Relaxed surfaces of Dy4MgAl3B16 (Pmm2)

Miller indices refer to the conventional cell with roughly a = 3.6 Å, b = 9.4 Å, c = 7.4 Å. A slab's termination, or an adsorbate's site, needn't be the most stable one. Unless it was free, the lattice is the bulk crystal's, which may come from another functional.

A (122) slab (15 Al, 80 B, 20 Dy and 5 Mg atoms), relaxed in r2SCAN with the first 48 atoms held:
120
Lattice="10.2515 0 0 4.9668 10.7049 0 0 0 25.4359" pbc="T T F"
Dy 2.486 3.719 10.706
Dy 10.09 9.053 10.69
Mg 9.294 0.444 10.778
B 10.024 4.106 10.751
Al 6.658 5.794 10.784
B 7.384 9.453 10.751
B 1.245 1.375 10.888
B 8.853 6.718 10.882
B 6.994 0.322 11.002
B 5.199 3.967 11.007
B 4.37 5.666 11.018
B 12.8 9.308 10.991
B 2.417 1.387 12.189
B 10.847 5.039 12.168
B 10.024 6.736 12.184
B 8.211 10.389 12.173
B 6.37 3.985 12.309
B 13.98 9.327 12.305
B 7.833 1.263 12.442
Al 8.563 4.91 12.405
B 5.199 6.596 12.44
Al 5.917 10.264 12.402
Dy 5.123 1.654 12.492
Dy 12.738 6.983 12.486
Dy 7.607 7.827 12.94
Dy 10.254 2.493 12.956
B 7.541 2.88 13
Al 4.175 4.568 13.033
B 4.901 8.227 13
Mg 11.777 9.923 13.027
B 9.013 0.149 13.137
B 6.37 5.492 13.131
B 10.317 8.082 13.241
B 2.715 2.741 13.256
B 12.139 4.44 13.267
B 9.478 9.801 13.252
B 10.186 0.161 14.438
B 8.364 3.813 14.418
B 7.541 5.51 14.434
B 5.727 9.163 14.423
B 3.886 2.759 14.558
B 11.496 8.101 14.554
B 5.35 0.037 14.691
Dy 2.64 0.428 14.741
Al 6.079 3.684 14.654
B 2.715 5.37 14.689
Dy 10.254 5.757 14.735
Al 13.685 9.038 14.652
B 3.72 0.989 7.885
Mg 1.545 1.633 7.906
B 8.169 2.269 7.884
B 7.436 3.696 7.882
B 5.534 7.602 7.895
B 4.834 9.044 7.879
Al 5.842 2.023 7.987
Dy 10.074 4.107 8.048
B 11.249 6.368 7.951
Al 13.477 7.367 7.985
Dy 7.492 9.399 8.014
B 2.606 3.762 8.106
B 10.154 9.036 8.147
Al 9.197 7.021 8.223
B 12.516 5.333 8.439
B 3.714 2.578 8.512
Dy 4.973 4.922 8.488
Dy 12.579 10.261 8.459
B 9.886 10.662 8.476
B 11.342 7.932 8.586
B 9.506 1.513 8.661
B 7.65 5.207 8.692
B 6.874 6.863 8.703
B 5.006 10.561 8.66
B 5.729 0.934 9.97
B 4.906 2.595 9.962
B 8.842 5.216 10.036
B 3.094 6.299 9.981
B 12.535 7.952 9.959
B 6.22 10.574 10.003
Al 3.367 0.811 10.129
B 10.353 2.492 10.176
Al 11.02 6.143 10.175
B 7.69 7.816 10.2
Dy 7.607 2.872 10.344
Dy 4.983 8.198 10.346
Dy 7.768 1.28 15.098
Dy 5.125 6.611 15.136
B 5.047 1.658 15.247
B 12.657 7.004 15.24
Al 1.721 3.332 15.264
Mg 9.311 8.679 15.267
B 3.886 4.259 15.408
B 11.512 9.632 15.405
B 10.465 1.521 15.479
B 9.65 3.186 15.463
B 7.776 6.855 15.535
B 6.961 8.521 15.535
B 5.864 2.608 16.736
B 12.704 9.63 16.748
B 5.071 4.252 16.76
B 13.465 7.968 16.752
B 1.406 1.536 16.858
Dy 7.776 4.533 16.941
B 9.012 6.877 16.872
B 10.482 4.148 16.972
B 7.847 9.52 17
Dy 5.117 9.929 16.954
Al 3.545 2.457 17.218
Al 11.159 7.813 17.153
B 2.599 0.432 17.312
B 10.193 5.768 17.302
Dy 5.281 0.057 17.424
Dy 2.59 5.382 17.406
B 7.211 1.868 17.54
Al 9.524 2.103 17.456
B 1.48 3.102 17.487
B 9.105 8.457 17.502
B 7.931 0.433 17.555
B 5.155 5.739 17.592
B 4.464 7.149 17.582
Mg 6.899 7.463 17.765

A (131) slab (15 Al, 80 B, 20 Dy and 5 Mg atoms), relaxed in r2SCAN with the first 48 atoms held:
120
Lattice="8.1796 0 0 -3.5109 13.4579 0 0 0 25.4022" pbc="T T F"
B 6.432 2.025 10.724
Dy 6.421 4.762 10.683
B 4.699 8.746 10.732
Dy 4.672 11.473 10.668
Al 2.747 1.885 10.861
B 3.808 3.985 10.911
Al 0.996 8.612 10.862
B 2.05 10.711 10.906
B 0.782 0.54 10.958
B 0.493 6.322 11.005
B -0.975 7.277 10.965
B -1.259 13.046 11.003
B 0.782 1.755 12.203
B -0.697 2.719 12.164
B -0.975 8.477 12.194
B -2.442 9.432 12.155
B 2.416 11.762 12.238
Mg 6.979 0.416 12.294
B 4.181 5.043 12.254
Al 5.233 7.142 12.297
B 3.288 0.278 12.429
B 1.525 7.01 12.426
Dy 1.56 4.28 12.492
Dy -0.202 10.995 12.473
Dy 4.865 2.465 12.925
Dy 3.116 9.175 12.911
B 3.143 6.448 12.974
B 1.364 13.185 12.966
Al -0.56 6.314 13.105
B 0.493 8.413 13.148
Al -2.32 13.045 13.103
B 2.252 1.687 13.153
B 7.117 4.024 13.248
B 5.649 4.979 13.208
B 5.364 10.749 13.245
B 3.894 11.7 13.2
B 5.927 0.421 14.406
B 5.649 6.179 14.437
B 4.181 7.134 14.397
B 3.894 12.915 14.445
B 2.625 2.745 14.496
Al 3.676 4.845 14.539
B 0.86 9.465 14.48
Mg 1.912 11.577 14.536
Dy 0.004 1.983 14.734
B -0.031 4.712 14.668
Dy -1.759 8.698 14.715
B -1.779 11.438 14.671
Mg 1.903 4.973 7.552
B 4.259 0.445 7.887
B 0.777 2.916 7.872
B 3.85 6.355 7.851
B 2.624 7.319 7.861
B -0.968 9.648 7.891
Al 0.147 11.71 7.923
B 2.028 12.944 7.869
Dy 6.434 2.073 7.972
Dy 4.73 8.86 7.977
B 6.387 4.842 8.144
B 4.649 11.581 8.151
Dy 1.521 0.362 8.365
B -0.199 4.329 8.399
Dy -0.267 7.121 8.405
Al 2.594 10.874 8.495
B -1.945 11.056 8.479
B 2.338 2.846 8.622
Al 4.313 4.146 8.579
B 5.383 6.193 8.602
B 3.624 12.915 8.595
B 3.799 1.856 8.721
B 2.039 8.634 8.711
B 0.554 9.574 8.681
B 2.336 4.059 9.931
B 0.903 5.05 9.897
B 7.475 0.594 9.961
B 5.733 7.333 9.978
B 0.58 10.761 9.976
B -0.875 11.729 9.966
Mg 0.351 2.733 10.072
Al -1.388 9.452 10.083
B 4.836 2.55 10.203
B 3.08 9.295 10.197
Dy 3.104 6.541 10.293
Dy 1.349 13.264 10.325
Dy 3.316 0.199 15.073
Dy 1.561 6.908 15.076
B 1.592 4.165 15.192
B -0.196 10.888 15.219
Al 6.068 4.007 15.323
Al 4.311 10.732 15.309
B 5.549 1.727 15.435
B 4.098 2.693 15.421
B -1.056 6.129 15.437
B 3.777 8.44 15.419
B 2.326 9.404 15.427
B -2.812 12.862 15.422
B 4.116 3.871 16.72
B 2.64 4.817 16.674
B 0.863 11.602 16.704
B 1.051 0.541 16.811
B 2.355 10.614 16.751
B 6.621 2.407 16.929
Al 2.089 2.585 16.896
B -0.728 7.246 16.891
Dy 4.91 6.319 17.005
B 4.854 9.122 16.991
Mg 0.326 9.345 16.99
Dy 3.159 13.093 17.042
B 0.026 1.881 17.247
B -1.829 8.476 17.269
Dy -0.033 4.619 17.428
Al 2.79 8.464 17.447
Dy -1.801 11.465 17.406
B 2.65 0.525 17.533
Al 4.531 1.74 17.482
B 5.643 3.796 17.507
B 2.129 6.175 17.521
B 3.899 10.551 17.51
B 0.417 13.012 17.531
B 0.887 7.122 17.569

A (111) slab (12 Al, 64 B, 16 Dy and 4 Mg atoms), relaxed in r2SCAN with the first 32 atoms held:
96
Lattice="8.1796 0 0 1.5562 9.9325 0 0 0 27.173" pbc="T T F"
B 1.069 2.222 11.988
B 8.21 3.802 11.996
B 5.927 7.173 11.978
B 4.875 8.772 11.985
Al 4.507 3.741 12.173
Al 9.371 8.708 12.171
Dy 6.627 1.65 12.545
Dy 3.308 6.595 12.534
B 2.536 2.597 12.867
B 7.405 7.552 12.864
B 4.371 0.108 12.957
B 1.069 5.056 12.956
B 4.004 1.762 13.334
B 8.875 6.723 13.334
B 2.536 4.222 13.423
B 7.405 9.198 13.427
Dy 6.627 5.168 13.746
Dy 1.752 0.225 13.751
Al 0.564 3.077 14.116
Mg 5.423 8.045 14.112
B 5.036 3.018 14.292
B 4.004 4.596 14.302
B 1.731 7.983 14.295
B 8.875 9.567 14.305
B 7.692 1.184 15.026
B 6.654 2.764 15.034
B 4.371 6.135 15.016
B 3.319 7.734 15.023
Al 2.95 2.704 15.211
Al 7.814 7.67 15.209
Dy 5.071 0.612 15.583
Dy 1.752 5.557 15.572
Mg 6.998 0.161 7.781
Dy 4.71 2.251 7.776
Dy 1.468 7.133 7.769
Al 3.62 5.069 8.158
B 3.299 0.284 8.398
B 2.385 1.631 8.415
B 8.165 5.233 8.406
B 7.289 6.6 8.395
B 2.578 3.239 8.941
B 7.479 8.227 8.853
B 6.452 9.804 8.85
B 1.545 4.808 8.963
Al 6.107 4.815 9.088
Al 2.772 9.761 9.079
Dy 4.922 7.645 9.446
Dy 8.211 2.682 9.488
B 5.982 1.162 9.828
B 8.958 8.597 9.785
B 4.05 3.609 9.889
B 2.645 6.103 9.938
B 5.58 2.811 10.247
B 7.414 0.307 10.334
B 2.273 7.781 10.256
B 4.096 5.261 10.403
Dy 3.331 1.267 10.801
Dy 8.218 6.225 10.799
Mg 6.99 9.091 11.033
Al 2.104 4.097 11.087
B 0.688 0.656 11.272
B 6.593 4.057 11.265
B 5.572 5.624 11.27
B 3.281 9.023 11.262
B 0.996 1.574 15.91
B 5.866 6.512 15.89
B 7.707 4.022 15.986
B 4.377 9.016 16.021
B 7.34 5.681 16.342
B 2.459 0.745 16.387
B 1.012 3.215 16.435
B 5.868 8.162 16.477
Dy 5.036 4.104 16.763
Dy 1.721 9.117 16.765
Al 7.212 2.019 17.118
Mg 3.926 7.045 17.138
B 8.38 6.944 17.336
B 3.48 1.974 17.403
B 2.452 3.569 17.398
B 7.332 8.553 17.377
B 6.136 0.188 18.044
B 5.131 1.715 18.053
B 2.769 5.147 18.056
B 1.75 6.653 18.062
Al 6.384 6.641 18.184
Al 1.444 1.678 18.518
Dy 8.352 4.505 18.625
Dy 5.122 9.565 18.597
B 7.657 0.574 18.874
B 6.214 3.049 18.905
B 4.305 5.417 19.018
B 2.581 7.977 19.041
B 7.666 2.209 19.237
B 5.718 4.667 19.168
B 3.009 6.412 19.225
B 2.45 9.582 19.182

A (110) slab (12 Al, 64 B, 16 Dy and 4 Mg atoms), relaxed in r2SCAN with the first 36 atoms held:
96
Lattice="7.3604 0 0 0 10.0537 0 0 0 28.5604" pbc="T T F"
B 0.004 0.18 11.852
B 1.638 0.772 12.076
B 5.722 0.783 12.081
Dy 0.004 6.132 12.203
Dy 3.677 7.028 12.543
B 2.052 2.361 12.68
B 5.315 2.361 12.68
B 3.683 2.958 12.906
B 0.899 3.761 13.211
B 6.461 3.761 13.211
Al 1.324 8.788 13.211
Mg 6.026 8.788 13.211
B 3.683 4.563 13.516
B 2.052 5.161 13.742
B 5.315 5.161 13.742
Dy 3.677 0.494 13.879
Dy 0.004 1.39 14.219
B 1.638 6.75 14.346
B 5.722 6.738 14.341
B 0.004 7.341 14.57
Al 2.356 3.128 14.879
Al 5.008 3.128 14.879
B 2.789 8.154 14.879
B 4.553 8.154 14.879
B 0.004 8.968 15.187
B 1.638 9.559 15.412
B 5.722 9.571 15.417
Dy 0.004 4.866 15.539
Dy 3.677 5.762 15.879
B 2.052 1.095 16.015
B 5.315 1.095 16.015
B 3.683 1.692 16.242
B 0.899 2.495 16.547
B 6.461 2.495 16.547
Al 1.324 7.521 16.547
Mg 6.026 7.521 16.547
B 1.469 0.189 7.774
B 5.913 0.469 7.756
B 7.332 9.754 7.8
B 2.825 0.803 8.347
B 4.475 0.888 8.275
Al 2.353 5.501 8.292
Al 5.029 5.491 8.281
B 0.008 1.327 8.497
B 5.701 2.029 8.727
B 1.615 1.991 8.826
Dy 0.028 7.347 8.845
Dy 3.66 8.298 9.128
B 2.017 3.604 9.388
B 5.347 3.609 9.382
B 3.684 4.172 9.579
B 0.891 5.005 9.906
B 6.477 5.006 9.909
Mg 6.023 10.002 9.928
Al 1.333 10.052 9.999
B 3.688 5.805 10.199
B 2.063 6.423 10.397
B 5.32 6.414 10.391
Dy 3.672 1.792 10.536
Dy 0.004 2.681 10.821
B 5.719 7.993 10.95
B 1.649 8.011 10.957
B 0.007 8.591 11.221
Al 2.35 4.394 11.545
Al 5.018 4.388 11.543
B 2.803 9.412 11.542
B 4.54 9.414 11.523
B 3.688 3.309 16.848
B 2.055 3.89 17.105
B 5.319 3.901 17.094
Dy 3.679 9.28 17.201
Dy 7.357 0.103 17.517
B 1.633 5.471 17.707
B 5.722 5.467 17.752
B 7.352 6.061 17.945
Al 2.358 1.818 18.112
Al 5.003 1.825 18.172
B 2.805 6.883 18.222
B 4.579 6.851 18.313
B 7.343 7.697 18.55
B 1.636 8.295 18.745
B 5.702 8.279 18.817
Dy 7.36 3.522 18.917
Dy 3.71 4.448 19.205
B 2.025 9.882 19.323
B 5.294 9.908 19.411
B 3.634 0.479 19.58
B 0.847 1.14 19.812
B 6.45 1.233 19.844
Al 1.328 6.33 19.82
B 3.804 2.102 20.249
B 5.38 2.602 20.196
Mg 6.024 6.136 20.217
B 2.233 1.896 20.319
Dy 3.668 8.133 20.442
Dy 7.344 9.015 20.773

A (100) slab (9 Al, 48 B, 12 Dy and 3 Mg atoms), relaxed in r2SCAN with the first 24 atoms held:
72
Lattice="7.3604 0 0 0 9.3993 0 0 0 24.2596" pbc="T T F"
B 2.789 0 11.238
B 4.553 0 11.238
B 0.004 0.87 11.238
B 1.638 1.502 11.238
B 5.722 1.515 11.238
B 2.052 3.202 11.238
B 5.315 3.202 11.238
B 3.683 3.841 11.238
B 0.899 4.7 11.238
B 6.461 4.7 11.238
B 3.683 5.558 11.238
B 2.052 6.197 11.238
B 5.315 6.197 11.238
B 1.638 7.897 11.238
B 5.722 7.884 11.238
B 0.004 8.53 11.238
Al 1.324 0 13.022
Mg 6.026 0 13.022
Dy 3.677 1.882 13.022
Dy 0.004 2.841 13.022
Al 2.356 4.7 13.022
Al 5.008 4.7 13.022
Dy 0.004 6.559 13.022
Dy 3.677 7.517 13.022
B 4.586 0 7.725
B 0.015 0.86 7.735
B 5.716 1.491 7.748
B 5.716 7.908 7.748
B 0.015 8.539 7.735
B 2.764 0 7.788
B 1.644 1.487 7.821
B 2.041 3.221 7.841
B 5.324 3.224 7.81
B 3.682 3.846 7.808
B 0.916 4.7 7.814
B 6.452 4.7 7.796
B 3.682 5.554 7.808
B 2.041 6.179 7.841
B 5.324 6.176 7.81
B 1.644 7.912 7.821
Dy 3.685 1.865 9.333
Dy 7.357 2.822 9.337
Dy 7.357 6.577 9.337
Dy 3.685 7.535 9.333
Al 1.318 0 9.469
Mg 6.04 0 9.47
Al 2.364 4.7 9.481
Al 5.006 4.7 9.464
B 2.808 0 14.81
B 7.354 0.871 14.845
B 1.638 1.505 14.81
B 2.051 3.197 14.804
B 5.315 3.191 14.821
B 3.686 3.831 14.783
B 0.881 4.7 14.798
B 6.476 4.7 14.804
B 3.686 5.569 14.783
B 2.051 6.203 14.804
B 5.315 6.208 14.821
B 1.638 7.895 14.81
B 7.354 8.528 14.845
B 4.57 0 14.887
B 5.717 1.496 14.888
B 5.717 7.904 14.888
Al 1.334 0 16.512
Dy 0.01 2.855 16.542
Al 2.353 4.7 16.545
Al 5.008 4.7 16.548
Dy 0.01 6.545 16.542
Dy 3.657 1.903 16.555
Dy 3.657 7.497 16.555
Mg 6.018 0 16.885

A (121) slab (12 Al, 64 B, 16 Dy and 4 Mg atoms), relaxed in r2SCAN with the first 36 atoms held:
96
Lattice="8.1796 0 0 3.1125 11.3832 0 0 0 26.0001" pbc="T T F"
B 8.148 5.007 11.064
Dy 9.739 7.226 11.113
B 3.808 8.834 11.131
B 2.625 3.045 11.283
B 7.117 6.526 11.496
B 5.927 0.749 11.653
Dy 8.183 2.345 11.667
B 1.587 4.565 11.712
Al 6.063 4.459 11.867
B 10.518 11.195 11.88
B 4.092 3.171 12.23
Mg 8.535 9.9 12.233
Dy 3.308 0.65 12.449
B 4.844 9.792 12.393
B 5.56 2.242 12.458
B 7.483 7.819 12.594
B 3.808 11.315 12.826
B 2.625 5.517 12.972
Dy 4.865 7.113 12.976
B 6.432 9.357 13.028
B 4.092 4.589 13.199
Al 2.747 9.247 13.19
Al 2.12 3.301 13.562
B 8.962 7.948 13.55
B 6.592 3.196 13.715
Dy 8.183 5.415 13.764
B 2.252 7.023 13.782
B 1.069 1.234 13.934
B 5.56 4.715 14.147
Dy 6.627 0.534 14.318
B 7.483 10.321 14.304
B 8.21 2.754 14.363
Al 4.507 2.648 14.518
B 8.962 9.384 14.531
B 2.536 1.36 14.881
Mg 6.979 8.089 14.884
Dy 7.76 10.423 7.724
Al 2.564 1.313 7.898
B 5.742 8.953 7.913
B 7.079 8.041 8.085
B 0.776 0.038 8.363
Al 5.216 6.891 8.399
B 5.317 10.536 8.445
Dy 3.134 8.979 8.501
B 9.718 6.829 8.618
B 4.113 4.923 8.791
B 8.705 8.233 8.763
Dy 1.603 4.154 9
B 0.75 1.585 9.14
Al 7.666 6.209 9.113
B 3.118 6.374 9.072
B 7.615 2.622 9.167
Mg 6.945 0.378 9.314
B 5.633 4.974 9.548
Dy 4.845 2.527 9.704
B 3.296 0.221 9.758
B 7.149 4.079 9.765
B 9.039 9.635 9.88
B 2.27 1.698 10.16
B 8.009 11.181 10.315
B 4.19 7.33 10.394
Dy 6.399 8.891 10.442
B 5.641 6.378 10.599
Al 4.263 11.042 10.558
B 10.506 9.761 10.875
Al 3.669 5.121 10.958
Dy 4.866 10.232 15.007
B 3.996 0.428 15.075
B 3.312 7.985 15.051
B 5.921 6.024 15.314
B 10.428 9.516 15.509
Dy 3.29 5.291 15.584
B 1.056 3.698 15.683
Al 9.418 7.438 15.748
B 4.865 7.522 15.731
B 2.536 2.77 15.899
Al 0.53 1.539 16.322
B 7.436 6.156 16.286
B 5.051 1.369 16.397
Dy 6.593 3.582 16.412
B 8.884 5.227 16.421
B 10.756 10.874 16.665
B 6.637 0.902 16.806
B 4.041 2.848 16.843
Dy 8.155 10.146 16.938
B 5.885 8.527 17.031
Al 2.943 0.819 17.113
B 7.343 7.676 17.249
B 4.18 11.039 17.349
B 5.491 10.112 17.557
B 1.807 6.171 17.659
Dy 3.355 8.535 17.675
B 4.103 4.229 17.806
Mg 5.544 6.251 17.8
B 8.743 7.203 17.84
B 3.236 5.485 18.124

A (101) slab (12 Al, 64 B, 16 Dy and 4 Mg atoms), relaxed in r2SCAN with the first 36 atoms held:
96
Lattice="8.1796 0 0 0 9.3993 0 0 0 27.792" pbc="T T F"
B 5.56 3.202 11.592
B 5.56 6.197 11.592
B 5.927 1.515 11.77
B 5.927 7.884 11.77
Al 2.12 4.7 11.907
B 6.592 4.7 12.092
B 7.405 0.87 12.486
Dy 3.308 1.882 12.483
Dy 3.308 7.517 12.483
B 7.405 8.53 12.486
B 0.031 4.7 12.877
Al 4.507 4.7 13.064
B 0.695 1.502 13.199
B 0.695 7.897 13.199
B 1.069 3.202 13.38
B 1.069 6.197 13.38
Mg 5.423 0 13.508
B 1.731 0 13.701
Dy 6.627 2.841 14.092
B 2.536 3.841 14.091
B 2.536 5.558 14.091
Dy 6.627 6.559 14.092
B 3.319 0 14.471
Al 7.814 0 14.667
B 4.004 3.202 14.803
B 4.004 6.197 14.803
B 4.371 1.515 14.98
B 4.371 7.884 14.98
Al 0.564 4.7 15.117
B 5.036 4.7 15.303
B 5.849 0.87 15.697
Dy 1.752 1.882 15.694
Dy 1.752 7.517 15.694
B 5.849 8.53 15.697
B 6.654 4.7 16.087
Al 2.95 4.7 16.274
Dy 1.499 2.826 7.77
Dy 1.499 6.573 7.77
B 5.605 3.889 7.85
B 5.605 5.511 7.85
B 7.543 0 8.193
Al 2.639 0 8.308
B 7.13 3.215 8.386
B 7.13 6.184 8.386
B 7.586 1.593 8.563
Al 3.728 4.7 8.604
B 7.586 7.806 8.563
B 8.143 4.7 8.798
B 0.78 0.88 9.304
Dy 4.925 1.912 9.264
Dy 4.925 7.488 9.264
B 0.78 8.52 9.304
B 1.605 4.7 9.606
Al 6.092 4.7 9.879
B 2.288 1.495 9.977
B 2.288 7.905 9.977
B 2.635 3.194 10.152
B 2.635 6.205 10.152
Mg 6.983 0 10.357
B 3.312 0 10.459
Dy 0.021 2.849 10.9
B 4.084 3.839 10.893
B 4.084 5.56 10.893
Dy 0.021 6.55 10.9
B 4.891 0 11.237
Al 1.191 0 11.471
B 7.331 1.519 16.408
B 7.331 7.88 16.408
B 7.692 3.205 16.601
B 7.692 6.194 16.601
Mg 3.837 0 16.747
B 0.214 0 16.948
Dy 5.019 2.842 17.273
B 1.01 3.83 17.275
B 1.01 5.569 17.275
Dy 5.019 6.558 17.273
Al 6.318 0 17.713
B 1.749 0 17.803
B 2.456 3.177 18.047
B 2.456 6.222 18.047
B 2.793 1.488 18.291
B 2.793 7.911 18.291
Al 7.204 4.7 18.364
B 3.523 4.7 18.464
Dy 0.158 1.897 18.896
Dy 0.158 7.502 18.896
B 4.293 0.898 18.972
B 4.293 8.501 18.972
Al 1.522 4.7 19.348
B 5.127 4.7 19.345
B 5.86 3.226 19.648
B 5.86 6.174 19.648
B 5.712 1.64 19.657
B 5.712 7.76 19.657
B 5.635 0 19.799
Mg 2.43 0 20.196
